Relaxed structures: amorphous Si75Ta25 oxide

A learned potential made each cell by melting and quenching, and set its density. DFT then relaxed only the atoms.

A cell of the glass (O53Si19Ta6), relaxed in r2SCAN:
78
Lattice="10.6726 0 0 0 10.6726 0 0 0 10.6726" pbc="T T T"
O 4.993 1.699 0.03
O 0.064 7.122 0.209
O 3.921 9.944 0.183
Ta 5.784 3.464 0.262
Si 3.774 0.84 0.589
O 10.533 1.283 0.572
O 7.314 4.658 0.558
O 7.548 7.71 1.517
O 8.769 2.922 1.611
Si 0.169 6.327 1.606
O 1.292 5.144 1.72
Si 9.993 1.941 1.921
Si 8.249 4.457 1.86
O 9.447 5.561 1.929
O 5.617 3.356 2.091
O 3.666 0.978 2.198
O 0.618 7.511 2.626
O 0.406 2.783 2.714
O 9.539 0.703 2.893
Si 1.368 4.051 2.928
O 2.823 3.397 2.972
Si 7.121 8.102 3.017
O 5.624 7.467 3.14
O 7.054 9.713 3.227
O 7.517 4.529 3.309
Si 3.476 1.991 3.456
Ta 8.095 0.416 4.039
O 7.264 1.985 4.025
O 2.922 7.261 4.017
Si 1.407 7.893 3.978
O 8.076 7.575 4.226
O 1.457 9.488 4.195
O 0.853 4.769 4.293
O 2.431 1.245 4.444
O 4.774 2.291 4.353
Ta 6.107 3.685 4.376
O 4.486 4.874 4.385
Ta 4.682 6.718 4.547
O 6.481 5.81 5.223
O 0.511 7.265 5.165
Si 1.915 10.644 5.244
Si 0.201 5.698 5.438
O 9.258 5.57 5.5
Si 7.926 6.516 5.477
O 8.704 0.118 5.743
O 4.924 8.068 5.909
O 0.649 0.499 6.119
O 6.611 3.336 6.233
O 3.073 10.03 6.211
O 1.01 5.378 6.816
O 2.71 7.516 6.893
Si 3.779 8.732 6.863
O 7.715 7.173 6.967
Ta 9.868 0.696 7.312
O 8.621 2.173 7.561
Si 7.377 3.272 7.718
Si 1.792 6.474 7.723
O 7.922 4.813 7.956
O 9.734 9.728 8.142
Si 7.228 6.242 8.234
O 4.343 9.151 8.319
O 5.589 6.127 8.415
O 0.658 7.41 8.392
O 0.401 1.327 8.702
O 2.861 5.71 8.675
O 6.533 3.001 9.063
Si 4.286 5.98 9.416
O 7.827 6.961 9.574
Ta 10.463 8.56 9.627
Si 4.648 8.884 9.897
Si 0.943 0.855 10.142
O 0.993 9.864 10.135
O 4.143 7.378 10.237
O 6.236 8.969 10.197
O 4.501 4.749 10.434
O 8.864 9.107 10.511
O 2.399 1.372 10.552
Si 7.559 8.169 10.633

A cell of the glass (O53Si19Ta6), relaxed in r2SCAN:
78
Lattice="10.6726 0 0 0 10.6726 0 0 0 10.6726" pbc="T T T"
Si 8.873 1.471 0.02
Si 4.85 9.988 0.025
O 4.205 2.477 0.142
O 1.4 3.99 0.187
Si 1.205 5.576 0.263
O 10.062 2.426 0.545
O 1.854 1.463 0.746
O 6.05 9.088 0.661
O 10.609 8.72 1.132
O 4.075 0.103 1.237
O 7.705 1.53 1.159
Si 3.406 1.594 1.228
O 1.622 5.985 1.74
O 8.123 8.187 2.216
Si 6.617 8.928 2.186
Si 9.745 8.418 2.465
Si 7.224 1.272 2.712
O 3.405 2.241 2.712
O 6.856 10.383 2.846
O 5.396 8.222 2.983
O 5.952 2.184 3.129
Si 1.413 6.519 3.215
O 10.606 7.255 3.242
O 2.73 7.411 3.549
O 9.897 9.689 3.451
O 8.364 1.624 3.786
Si 4.521 2.329 3.894
Si 4.258 7.763 4.068
O 1.278 5.244 4.221
O 10.361 3.038 4.466
O 4.933 6.376 4.57
O 4.386 3.739 4.693
O 4.254 1.064 4.893
Si 10.526 9.782 4.933
Si 9.351 1.885 5.018
O 1.477 9.771 4.963
Si 0.236 4.403 5.121
O 4.031 8.976 5.141
O 9.632 5.415 5.364
O 10.075 0.528 5.485
Si 4.625 5.12 5.541
O 9.932 8.554 5.846
Ta 3.017 10.546 5.755
O 1.959 1.497 6.176
O 8.694 2.308 6.417
O 3.333 5.626 6.395
Ta 9.279 6.877 6.462
O 0.862 4.011 6.556
O 5.826 4.881 6.59
O 7.559 6.879 6.948
Ta 1.912 2.779 7.585
O 3.003 10.212 7.612
O 6.437 2.024 7.697
Si 7.939 2.587 7.802
O 8.062 4.191 7.936
O 2.363 7.831 7.901
O 3.716 2.082 7.956
O 10.089 6.375 8.049
Ta 6.613 5.405 8.295
Ta 3.168 6.127 8.262
O 2.693 4.279 8.459
O 4.937 6.444 8.662
Si 2.537 9.177 8.79
O 0.899 2.136 9.033
Ta 5.125 2.22 9.111
O 8.453 1.944 9.212
O 5.835 4.012 9.334
Si 9.388 6.684 9.529
O 9.477 8.299 9.543
O 1.14 9.58 9.54
O 7.84 6.255 9.568
O 5.49 0.416 9.694
O 2.208 6.322 9.944
O 3.74 9.111 9.881
Si 10.405 9.357 10.328
O 9.522 0.006 10.514
Si 0.889 2.502 10.649
O 10.314 5.964 10.633

A cell of the glass (O53Si19Ta6), relaxed in r2SCAN:
78
Lattice="10.6726 0 0 0 10.6726 0 0 0 10.6726" pbc="T T T"
O 2.245 9.61 0.008
O 7.655 9.541 0.149
O 0.379 6.802 0.207
O 9.454 2.008 0.268
O 4.738 8.38 0.466
O 10.319 9.916 0.482
O 4.614 0.469 1.096
Si 1.139 9.883 1.124
O 6.909 2.264 1.171
Si 8.867 9.7 1.171
O 2.799 6.718 1.261
Ta 4.751 6.68 1.265
Ta 4.97 2.164 1.463
Si 8.462 1.88 1.576
Si 1.246 7.07 1.571
O 1.478 0.597 1.873
O 8.866 8.338 2.022
O 8.537 0.335 2.066
O 1.179 8.606 2.118
O 6.403 6.955 2.227
O 3.247 2.561 2.59
O 4.294 5.189 2.572
O 0.572 6.214 2.768
O 9.01 2.722 2.86
Si 7.756 7.574 2.915
Si 2.085 1.493 3.063
O 5.569 2.811 3.401
O 0.839 2.289 3.693
O 8.656 6.452 3.67
O 7.195 8.741 3.861
Ta 4.404 4.069 4.026
Si 10.202 6.04 3.991
O 2.826 0.499 4.097
Si 10.073 2.926 4.078
O 10.226 4.488 4.333
O 5.257 10.262 4.789
O 5.255 5.361 5.137
Si 6.447 9.233 5.176
Si 3.803 0.07 5.306
O 0.078 6.797 5.315
O 3.109 3.592 5.397
O 9.638 2.378 5.551
O 5.887 7.896 5.911
O 3.134 9.492 6.031
O 7.523 10.059 6.048
O 3.928 1.327 6.323
Si 5.114 6.522 6.284
O 3.549 6.921 6.493
O 1.362 1.948 6.575
Si 2.868 2.529 6.613
O 10.092 0.168 6.687
Si 10.451 1.737 6.804
Si 10.641 7.415 6.794
O 9.352 8.374 6.822
Si 8.832 9.888 6.976
Si 2.907 8.302 7.068
O 1.319 8.172 7.204
O 5.704 5.912 7.653
O 10.437 6.354 8.006
O 3.102 3.138 8.11
O 10.078 2.28 8.302
O 3.596 8.672 8.49
O 8.343 10.234 8.469
O 8.182 5.098 8.643
O 6.948 8.025 8.736
Ta 6.814 6.196 9.184
O 5.752 10.284 9.25
O 3.393 0.811 9.256
Si 7.161 9.537 9.31
Si 2.963 2.33 9.529
Ta 9.792 5.923 9.719
Si 10.487 2.625 9.843
Ta 4.006 9.806 9.949
O 1.409 2.33 10.053
O 10.357 4.214 10.137
O 5.48 5.699 10.53
O 8.267 6.645 10.541
O 4.042 2.921 10.641

A cell of the glass (O53Si19Ta6), relaxed in r2SCAN:
78
Lattice="10.6726 0 0 0 10.6726 0 0 0 10.6726" pbc="T T T"
O 1.814 8.585 0.072
O 0.81 1.62 0.432
O 8.111 7.622 0.473
Si 10.402 5.467 0.946
O 6.862 2.373 0.953
O 0.317 6.959 1.261
Si 5.342 6.452 1.373
Si 1.062 8.361 1.452
O 0.773 4.402 1.57
O 4.494 7.811 1.64
O 0.004 9.617 1.68
O 9.01 5.517 1.806
Ta 2.698 4.397 1.895
O 4.452 5.21 1.851
Si 8.153 6.901 1.944
Ta 0.18 0.781 2.032
O 9.172 1.648 2.081
O 2.274 0.44 2.187
O 6.649 6.463 2.322
O 3.192 2.777 2.551
O 2.118 8.297 2.689
Ta 7.374 2.311 2.914
Si 3.729 8.284 2.985
O 8.686 7.913 3.107
Ta 3.704 0.926 3.218
O 5.627 1.639 3.157
O 4.276 9.763 3.354
O 2.312 5.365 3.525
O 0.371 0.847 3.935
O 7.447 3.924 4.075
O 8.026 1.116 4.208
O 4.032 7.212 4.193
Si 8.49 7.925 4.731
Si 3.07 6.026 4.773
O 2.838 0.974 4.867
O 7.506 6.637 4.992
Si 1.272 0.639 5.274
O 7.984 9.391 5.287
Si 7.423 5.031 5.38
O 9.935 7.779 5.466
Si 8.016 0.321 5.615
O 3.664 4.832 5.696
O 2.026 6.881 5.717
O 1.121 9.778 5.814
O 6.672 0.797 6.326
O 0.869 1.796 6.329
O 6.099 4.729 6.282
O 8.631 4.916 6.443
Ta 0.83 7.981 6.549
O 9.181 0.882 6.605
O 4.818 2.487 6.809
Si 4.678 4.123 6.767
Si 10.277 1.845 7.361
Si 5.777 1.365 7.515
O 10.663 6.511 7.639
O 9.943 3.348 7.874
O 5.059 0.013 8.056
O 1.741 8.558 8.135
Ta 9.45 5.24 8.189
O 4.129 4.429 8.274
O 0.076 1.052 8.692
O 6.581 1.978 8.824
O 7.938 6.336 8.79
O 2.234 2.649 9.031
O 6.61 8.688 9.24
Si 2.48 9.196 9.436
Si 5.379 9.764 9.365
O 2.355 0.124 9.495
Si 3.474 3.59 9.523
O 4.055 8.856 9.516
Si 1.375 1.395 9.598
Si 7.136 7.268 9.87
O 10.075 5.175 10.051
O 4.569 2.636 10.273
Si 5.98 1.823 10.372
O 5.687 0.2 10.548
O 5.863 6.445 10.498
O 2.861 4.576 10.63

A cell of the glass (O53Si19Ta6), relaxed in r2SCAN:
78
Lattice="10.6726 0 0 0 10.6726 0 0 0 10.6726" pbc="T T T"
O 5.722 7.899 0.063
O 9.656 0.701 0.17
O 4.239 10.099 0.211
O 2.615 6.368 0.475
Si 3.941 0.949 0.728
O 0.023 7.214 0.735
O 7.824 6.424 0.942
Si 4.92 8.886 1.04
O 5.293 1.639 1.287
O 9.436 2.97 1.425
Ta 8.086 4.299 1.387
Si 9.727 1.387 1.627
Si 3.532 6.426 1.788
O 3.901 8.006 1.939
O 2.929 0.786 1.968
O 4.938 5.543 1.984
Ta 9.474 7.158 2.144
O 5.943 9.579 2.088
O 0.44 1.117 2.397
O 6.838 3.42 2.438
O 8.575 0.72 2.556
O 9.161 5.386 2.644
O 8.414 8.687 2.561
Si 5.665 2.309 2.712
Si 1.742 0.321 2.938
O 1.504 9.374 2.897
O 2.864 5.598 3.066
Ta 7.28 10.184 3.199
O 4.41 3.195 3.263
Si 4.299 4.813 3.356
O 6.2 1.102 3.641
O 10.618 7.42 3.628
Si 1.004 8.483 4.186
O 2.118 0.633 4.494
O 4.878 5.256 4.781
O 7.073 9.404 4.923
O 2.18 7.744 5.031
O 0.327 9.569 5.213
O 7.103 3.988 5.408
O 6.82 6.649 5.737
Si 1.434 10.625 5.83
Si 6.09 5.193 5.863
O 9.328 2.708 6.123
Si 7.789 3.022 6.517
Ta 6.676 8.415 6.453
O 0.759 1.135 6.646
O 7.057 1.572 6.608
O 4.727 7.959 6.67
O 2.416 9.702 6.742
Ta 2.906 7.799 6.819
O 0.811 3.742 7.04
O 2.55 5.85 6.952
Si 10.576 2.413 7.108
O 8.346 8.209 7.298
O 5.623 4.928 7.369
O 6.247 9.935 7.572
Si 2.016 4.542 7.748
Si 6.481 0.823 7.928
O 7.711 3.741 7.965
O 3.123 3.426 8.109
O 5.079 1.524 8.313
O 10.015 2.018 8.587
O 9.684 10.063 8.609
O 2.42 7.814 8.739
Si 9.183 8.529 8.653
Si 6.552 4.571 8.816
O 10.436 7.531 8.798
Si 4.232 2.705 9.043
O 7.601 0.932 9.124
O 1.306 5.152 9.123
O 6.81 6.192 9.118
Si 9.218 0.793 9.289
O 5.27 3.818 9.562
Ta 1.256 6.848 9.848
O 8.162 8.339 9.904
O 3.41 1.928 10.233
O 7.526 4.162 10.346
Si 7.114 7.179 10.341

A cell of the glass (O56Si18Ta8), relaxed in r2SCAN:
82
Lattice="10.84 0 0 0 10.84 0 0 0 10.84" pbc="T T T"
O 4.075 7.834 0.476
O 6.103 0.052 0.771
Ta 7.75 9.69 1.068
O 6.616 8.175 1.211
Si 1.5 0.294 1.483
O 5.156 3.038 1.49
O 9.396 8.834 1.538
Ta 4.877 1.152 1.626
Si 5.176 7.471 1.589
O 0.638 1.656 1.666
O 5.276 5.854 1.652
O 3.077 0.599 1.843
O 0.696 4.408 1.905
O 0.525 7.195 2.126
O 0.924 9.873 2.306
Si 5.565 4.407 2.356
Si 10.701 8.65 2.493
Si 0.367 2.948 2.603
O 7.906 10.714 2.637
O 7.141 4.38 2.68
Si 0.484 5.74 2.836
O 4.642 8.204 2.936
O 9.693 3.014 3.121
O 5.537 0.842 3.279
O 4.531 4.324 3.609
O 9.929 5.562 3.631
O 1.438 2.813 3.823
O 1.794 5.7 3.847
O 10.277 8.698 4.038
Ta 8.51 4.305 4.062
Ta 7.301 0.72 4.269
O 7.479 2.487 4.341
Si 4.707 8.128 4.556
Ta 3.247 5.089 4.812
O 7.527 5.835 4.864
O 2.551 0.727 4.983
O 4.341 6.612 4.956
O 6.282 8.274 4.965
O 8.956 0.012 5.14
Si 1.993 2.228 5.221
O 3.636 9.162 5.214
O 6.205 0.192 5.736
O 3.111 3.32 5.683
Si 7.307 7.194 5.687
O 9.079 3.804 5.833
Ta 9.921 9.419 5.795
Si 2.546 10.195 5.867
O 8.703 7.978 5.957
O 1.012 9.633 5.985
O 0.809 2.216 6.316
O 2.649 5.697 6.57
O 7.753 1.788 7.034
O 6.67 6.875 7.134
Si 6.52 0.778 7.206
Si 8.589 3.154 7.223
O 2.971 10.625 7.377
O 5.216 1.552 7.748
O 9.51 9.783 7.736
O 4.929 4.799 7.845
Si 0.594 2.628 7.877
O 7.612 4.207 7.942
O 9.851 2.764 8.15
O 1.241 4.078 8.21
Ta 2.992 4.892 8.201
O 6.945 10.424 8.187
O 1.25 1.401 8.716
Si 6.259 4.505 8.743
Si 6.544 7.246 8.687
Si 8.276 9.697 8.774
O 5.114 7.967 8.917
O 3.39 3.136 8.967
Si 4.701 2.251 9.101
O 7.792 8.174 9.125
Ta 2.529 0.083 9.222
O 3.024 6.341 9.405
O 2.775 9.014 9.388
O 6.551 5.873 9.573
O 5.914 3.178 9.664
Si 3.734 7.784 9.744
O 4.077 0.991 10.019
O 8.505 10.321 10.273
O 1.463 10.731 10.775
